Relaxed structures: P21 HfZrO4(001) [ferroelectric hafnia (100)] on C2/c BiVO4(010)

1 cell of HfZrO4(001) on 1 of BiVO4(010), with [100] along [001]; the film is strained by +1.4% and +1.1% in the plane and −0.7% along its normal. The learned potential PET-MAD placed the film on the substrate, for up to three pairs of terminations. DFT then relaxed up to 6 Å on each side of the interface, with the rest of the substrate held and the rest of the film rigid, and the same atoms of each slab alone.

The strained slab of P21 HfZrO4(001) [ferroelectric hafnia (100)] alone (8 Hf, 32 O and 8 Zr atoms), relaxed in r2SCAN+rVV10:
48
Lattice="5.1104 0 0 0.0016 5.1177 0 0 0 33.6" pbc="T T F"
O 0.021 3.632 6.63
O 2.614 1.221 6.839
Hf 3.923 4.912 7.548
Hf 1.285 2.434 7.719
O 2.409 3.974 8.404
O 5.04 1.101 8.616
O 5.044 3.684 9.188
O 2.308 1.548 9.528
Zr 1.237 4.969 10.131
Zr 3.898 2.446 10.404
O 2.909 4.204 11.008
O 0.165 1.151 11.411
O 0.2 3.721 11.741
O 2.894 1.669 12.192
Hf 3.931 4.987 12.725
Hf 1.196 2.428 13.053
O 2.232 4.233 13.585
O 4.924 1.149 14.086
O 4.936 3.705 14.275
O 2.198 1.687 14.789
Zr 1.208 4.971 15.336
Zr 3.916 2.412 15.653
O 2.925 4.243 16.199
O 0.19 1.145 16.714
O 0.199 3.705 16.902
O 2.893 1.669 17.403
Hf 3.93 4.987 17.936
Hf 1.195 2.428 18.264
O 2.23 4.233 18.796
O 4.923 1.149 19.297
O 4.935 3.705 19.485
O 2.197 1.687 20
Zr 1.207 4.971 20.547
Zr 3.915 2.412 20.864
O 2.924 4.243 21.41
O 0.176 1.155 21.862
O 0.186 3.708 22.205
O 2.856 1.605 22.589
Hf 3.911 5.007 23.174
Hf 1.228 2.423 23.478
O 2.37 4.069 24.09
O 5 1.152 24.393
O 5.05 3.695 24.943
O 2.337 1.469 25.194
Zr 1.254 5.027 25.897
Zr 3.881 2.411 26.027
O 2.583 3.827 26.808
O 5.075 1.128 26.977

The interface (8 Bi, 8 Hf, 64 O, 8 V and 8 Zr atoms), relaxed in r2SCAN+rVV10:
96
Lattice="5.1104 0 0 0.0016 5.1177 0 0 0 57.6" pbc="T T F"
O 2.406 1.825 7.205
O 0.123 3.327 7.234
V 1.275 2.559 8.161
Bi 3.843 5.098 8.192
O 0.452 1.229 9.047
O 2.111 3.873 9.058
O 3.075 1.259 10.003
O 4.592 3.86 10.004
Bi 1.28 0.001 10.907
V 3.83 2.558 10.903
O 5.068 1.871 11.843
O 2.597 3.245 11.848
O 2.556 0.724 12.935
O 0.001 4.394 12.935
V 3.833 0 13.851
Bi 1.278 2.559 13.856
O 4.546 1.271 14.773
O 3.121 3.847 14.773
O 1.991 1.271 15.84
O 0.566 3.847 15.84
V 1.278 0 16.762
Bi 3.834 2.559 16.757
O 0.001 0.724 17.678
O 2.556 4.394 17.678
O 2.555 1.835 18.717
O 0.001 3.282 18.717
Bi 3.833 0 19.638
V 1.278 2.559 19.633
O 0.565 1.288 20.555
O 1.992 3.83 20.555
O 3.12 1.288 21.622
O 4.547 3.829 21.622
Bi 1.278 0 22.539
V 3.834 2.559 22.544
O 0 1.835 23.46
O 2.557 3.282 23.46
O 2.558 0.746 24.447
O 0.052 4.374 24.493
V 3.834 0.009 25.365
Bi 1.26 2.568 25.369
O 4.521 1.254 26.305
O 3.132 3.869 26.257
O 1.984 1.035 27.47
O 0.628 3.786 27.492
Bi 3.76 2.563 28.403
V 1.197 5.058 28.452
O 4.901 0.755 29.136
O 2.26 4.18 29.609
O 2.57 1.57 30.054
O 4.787 3.464 30.291
Zr 3.744 0.134 30.972
Zr 1.323 2.712 31.232
O 0.324 0.922 31.792
O 2.7 3.97 32.268
O 2.703 1.4 32.593
O 0.268 3.506 32.981
Hf 1.33 0.153 33.559
Hf 3.722 2.705 33.871
O 4.771 0.927 34.42
O 2.344 3.987 34.888
O 2.358 1.424 35.136
O 4.724 3.443 35.618
Zr 3.732 0.16 36.164
Zr 1.331 2.718 36.482
O 0.34 0.887 37.028
O 2.716 3.985 37.543
O 2.724 1.425 37.731
O 0.308 3.461 38.231
Hf 1.344 0.143 38.765
Hf 3.721 2.702 39.092
O 4.755 0.897 39.625
O 2.339 3.981 40.126
O 2.349 1.425 40.314
O 4.723 3.443 40.829
Zr 3.731 0.16 41.375
Zr 1.33 2.718 41.693
O 0.338 0.887 42.239
O 2.715 3.985 42.754
O 2.723 1.425 42.942
O 0.307 3.461 43.442
Hf 1.342 0.143 43.976
Hf 3.72 2.702 44.303
O 4.754 0.897 44.836
O 2.346 3.966 45.285
O 2.37 1.415 45.618
O 4.751 3.49 46.02
Zr 3.753 0.123 46.625
Zr 1.307 2.717 46.897
O 0.213 1.04 47.516
O 2.602 4.008 47.839
O 2.606 1.465 48.419
O 0.134 3.714 48.631
Hf 1.256 0.131 49.318
Hf 3.737 2.761 49.487
O 5.039 1.349 50.213
O 2.522 4.046 50.404

The strained slab of P21 HfZrO4(001) [ferroelectric hafnia (100)] alone (8 Hf, 32 O and 8 Zr atoms), relaxed in r2SCAN+rVV10:
48
Lattice="5.1104 0 0 0.0016 5.1177 0 0 0 33.6" pbc="T T F"
O 2.581 1.449 6.629
O 5.067 3.853 6.812
Zr 3.775 0.17 7.572
Zr 1.296 2.663 7.706
O 0.214 1.099 8.407
O 2.61 4.003 8.653
O 2.658 1.423 9.207
O 0.193 3.605 9.523
Hf 1.315 0.153 10.119
Hf 3.747 2.686 10.427
O 4.791 0.957 11.01
O 2.364 3.987 11.395
O 2.365 1.417 11.737
O 4.729 3.442 12.19
Zr 3.737 0.158 12.736
Zr 1.336 2.717 13.054
O 0.344 0.885 13.6
O 2.721 3.983 14.115
O 2.728 1.423 14.303
O 0.313 3.459 14.803
Hf 1.348 0.142 15.337
Hf 3.726 2.7 15.664
O 4.76 0.895 16.197
O 2.344 3.979 16.698
O 2.354 1.423 16.886
O 4.728 3.442 17.401
Zr 3.736 0.158 17.947
Zr 1.335 2.717 18.265
O 0.343 0.885 18.811
O 2.72 3.983 19.326
O 2.727 1.423 19.514
O 0.312 3.459 20.014
Hf 1.347 0.142 20.548
Hf 3.725 2.7 20.875
O 4.759 0.895 21.408
O 2.351 3.964 21.856
O 2.375 1.414 22.19
O 4.756 3.489 22.592
Zr 3.757 0.122 23.196
Zr 1.312 2.715 23.469
O 0.218 1.038 24.088
O 2.607 4.007 24.411
O 2.61 1.463 24.991
O 0.138 3.712 25.203
Hf 1.261 0.129 25.889
Hf 3.742 2.759 26.059
O 5.043 1.347 26.785
O 2.526 4.045 26.976

The interface (8 Bi, 8 Hf, 64 O, 8 V and 8 Zr atoms), relaxed in r2SCAN+rVV10:
96
Lattice="5.1104 0 0 0.0016 5.1177 0 0 0 57.6" pbc="T T F"
O 2.017 1.145 7.23
O 0.517 3.979 7.234
V 1.276 0.001 8.172
Bi 3.841 2.563 8.205
O 5.075 0.831 9.078
O 2.606 4.291 9.058
O 2.585 1.801 10.017
O 5.09 3.321 10.01
V 1.279 2.558 10.913
Bi 3.837 5.117 10.915
O 0.594 1.327 11.858
O 1.96 3.794 11.853
O 3.12 1.288 12.961
O 4.547 3.829 12.961
Bi 1.278 0 13.877
V 3.834 2.559 13.882
O 0 1.835 14.798
O 2.557 3.282 14.798
O 2.556 0.724 15.837
O 0.001 4.394 15.837
V 3.833 0 16.753
Bi 1.278 2.559 16.758
O 4.546 1.271 17.675
O 3.121 3.847 17.675
O 1.991 1.271 18.743
O 0.566 3.847 18.743
V 1.278 0 19.665
Bi 3.834 2.559 19.66
O 0.001 0.724 20.581
O 2.556 4.394 20.581
O 2.555 1.835 21.619
O 0.001 3.282 21.619
Bi 3.833 0 22.54
V 1.278 2.559 22.535
O 0.565 1.288 23.457
O 1.992 3.83 23.457
O 3.091 1.21 24.513
O 4.577 3.81 24.453
Bi 1.308 0.019 25.379
V 3.834 2.555 25.375
O 2.567 3.281 26.242
O 5.061 1.875 26.342
O 2.473 0.673 27.468
O 4.826 4.418 27.545
Bi 1.248 2.621 28.404
V 3.72 0.109 28.482
O 4.675 1.408 29.215
O 2.949 4.073 29.615
O 2.308 1.502 30.082
O 0.353 3.638 30.258
Hf 3.937 2.499 31.084
Hf 1.524 5.067 31.092
O 4.973 0.856 31.794
O 2.617 3.766 32.23
O 2.611 1.212 32.574
O 5.044 3.362 32.874
Zr 3.974 5.082 33.546
Zr 1.551 2.531 33.828
O 0.551 0.727 34.395
O 2.928 3.794 34.877
O 2.942 1.236 35.13
O 0.523 3.29 35.595
Hf 1.559 5.091 36.129
Hf 3.935 2.531 36.456
O 4.969 0.726 36.989
O 2.553 3.81 37.49
O 2.563 1.254 37.678
O 4.938 3.273 38.193
Zr 3.947 5.107 38.739
Zr 1.545 2.548 39.057
O 0.553 0.716 39.603
O 2.929 3.814 40.118
O 2.937 1.254 40.306
O 0.521 3.29 40.806
Hf 1.558 5.091 41.34
Hf 3.934 2.531 41.667
O 4.968 0.726 42.2
O 2.552 3.81 42.701
O 2.562 1.254 42.889
O 4.936 3.273 43.404
Zr 3.946 5.107 43.95
Zr 1.543 2.548 44.268
O 0.551 0.716 44.814
O 2.915 3.805 45.266
O 2.924 1.251 45.609
O 0.485 3.354 45.992
Hf 1.54 5.071 46.578
Hf 3.967 2.536 46.882
O 5.108 0.89 47.494
O 2.629 3.808 47.797
O 2.678 1.264 48.347
O 5.077 3.49 48.598
Zr 3.993 5.051 49.301
Zr 1.509 2.548 49.431
O 0.211 1.133 50.212
O 2.704 3.832 50.38
